Relaxed structures: Cs2HI

Biaxial strain was applied to Cs2HI in the (001) plane. Positive strain is tensile. Indices refer to the conventional cell of the ordered crystal (P4/mbm). The atoms and the rest of the lattice relaxed, so that the only stress is the imposed one.

Cs2HI (P4/mbm), unstable to distortion according to a learned potential, relaxed in r2SCAN (VASP):
{"group": "P4/mbm", "cell": {"a": 8.892, "c": 4.36}, "sites": [["Cs", "4h", 0.1748, 0.3252, 0.5], ["H", "2d", 0, 0.5, 0], ["I", "2a", 0, 0, 0]]}

Cs2HI (P4/mbm), unstable to distortion according to a learned potential, relaxed in PBEsol (VASP):
{"group": "P4/mbm", "cell": {"a": 8.717, "c": 4.261}, "sites": [["Cs", "4h", 0.1743, 0.3257, 0.5], ["H", "2d", 0, 0.5, 0], ["I", "2a", 0, 0, 0]]}

Cs2HI (P4/mbm), unstable to distortion according to a learned potential, relaxed in MS2 (VASP):
{"group": "P4/mbm", "cell": {"a": 8.905, "c": 4.352}, "sites": [["Cs", "4h", 0.1734, 0.3266, 0.5], ["H", "2d", 0, 0.5, 0], ["I", "2a", 0, 0, 0]]}

Cs2HI (P4/mbm), -0.5% biaxial strain in the (001) plane, relaxed in r2SCAN (VASP):
{"group": "P4/mbm", "cell": {"a": 8.847, "c": 4.368}, "sites": [["Cs", "4h", 0.1752, 0.3248, 0.5], ["H", "2d", 0, 0.5, 0], ["I", "2a", 0, 0, 0]]}

Cs2HI (P4/mbm), -0.5% biaxial strain in the (001) plane, relaxed in PBEsol (VASP):
{"group": "P4/mbm", "cell": {"a": 8.674, "c": 4.269}, "sites": [["Cs", "4h", 0.1747, 0.3253, 0.5], ["H", "2d", 0, 0.5, 0], ["I", "2a", 0, 0, 0]]}

Cs2HI (P4/mbm), -0.5% biaxial strain in the (001) plane, relaxed in MS2 (VASP):
{"group": "P4/mbm", "cell": {"a": 8.861, "c": 4.359}, "sites": [["Cs", "4h", 0.1737, 0.3263, 0.5], ["H", "2d", 0, 0.5, 0], ["I", "2a", 0, 0, 0]]}

Cs2HI (P4/mbm), +0.5% biaxial strain in the (001) plane, relaxed in r2SCAN (VASP):
{"group": "P4/mbm", "cell": {"a": 8.936, "c": 4.353}, "sites": [["Cs", "4h", 0.1746, 0.3254, 0.5], ["H", "2d", 0, 0.5, 0], ["I", "2a", 0, 0, 0]]}

Cs2HI (P4/mbm), +0.5% biaxial strain in the (001) plane, relaxed in PBEsol (VASP):
{"group": "P4/mbm", "cell": {"a": 8.761, "c": 4.254}, "sites": [["Cs", "4h", 0.1739, 0.3261, 0.5], ["H", "2d", 0, 0.5, 0], ["I", "2a", 0, 0, 0]]}

Cs2HI (P4/mbm), +0.5% biaxial strain in the (001) plane, relaxed in MS2 (VASP):
{"group": "P4/mbm", "cell": {"a": 8.95, "c": 4.346}, "sites": [["Cs", "4h", 0.173, 0.327, 0.5], ["H", "2d", 0, 0.5, 0], ["I", "2a", 0, 0, 0]]}

Cs2HI (P4/mbm), +1% biaxial strain in the (001) plane, relaxed in r2SCAN (VASP):
{"group": "P4/mbm", "cell": {"a": 8.98, "c": 4.346}, "sites": [["Cs", "4h", 0.1743, 0.3257, 0.5], ["H", "2d", 0, 0.5, 0], ["I", "2a", 0, 0, 0]]}

Cs2HI (P4/mbm), +1% biaxial strain in the (001) plane, relaxed in PBEsol (VASP):
{"group": "P4/mbm", "cell": {"a": 8.805, "c": 4.248}, "sites": [["Cs", "4h", 0.1735, 0.3265, 0.5], ["H", "2d", 0, 0.5, 0], ["I", "2a", 0, 0, 0]]}

Cs2HI (P4/mbm), +1% biaxial strain in the (001) plane, relaxed in MS2 (VASP):
{"group": "P4/mbm", "cell": {"a": 8.994, "c": 4.34}, "sites": [["Cs", "4h", 0.1726, 0.3274, 0.5], ["H", "2d", 0, 0.5, 0], ["I", "2a", 0, 0, 0]]}

Cs2HI (P4/mbm), +1% biaxial strain in the (001) plane, other dimensions held, relaxed in r2SCAN (VASP):
{"group": "P4/mbm", "cell": {"a": 8.98, "c": 4.36}, "sites": [["Cs", "4h", 0.1742, 0.3258, 0.5], ["H", "2d", 0, 0.5, 0], ["I", "2a", 0, 0, 0]]}

Cs2HI (P4/mbm), +1% biaxial strain in the (001) plane, other dimensions held, relaxed in PBEsol (VASP):
{"group": "P4/mbm", "cell": {"a": 8.805, "c": 4.261}, "sites": [["Cs", "4h", 0.1734, 0.3266, 0.5], ["H", "2d", 0, 0.5, 0], ["I", "2a", 0, 0, 0]]}

Cs2HI (P4/mbm), +1% biaxial strain in the (001) plane, other dimensions held, relaxed in MS2 (VASP):
{"group": "P4/mbm", "cell": {"a": 8.994, "c": 4.352}, "sites": [["Cs", "4h", 0.1725, 0.3275, 0.5], ["H", "2d", 0, 0.5, 0], ["I", "2a", 0, 0, 0]]}
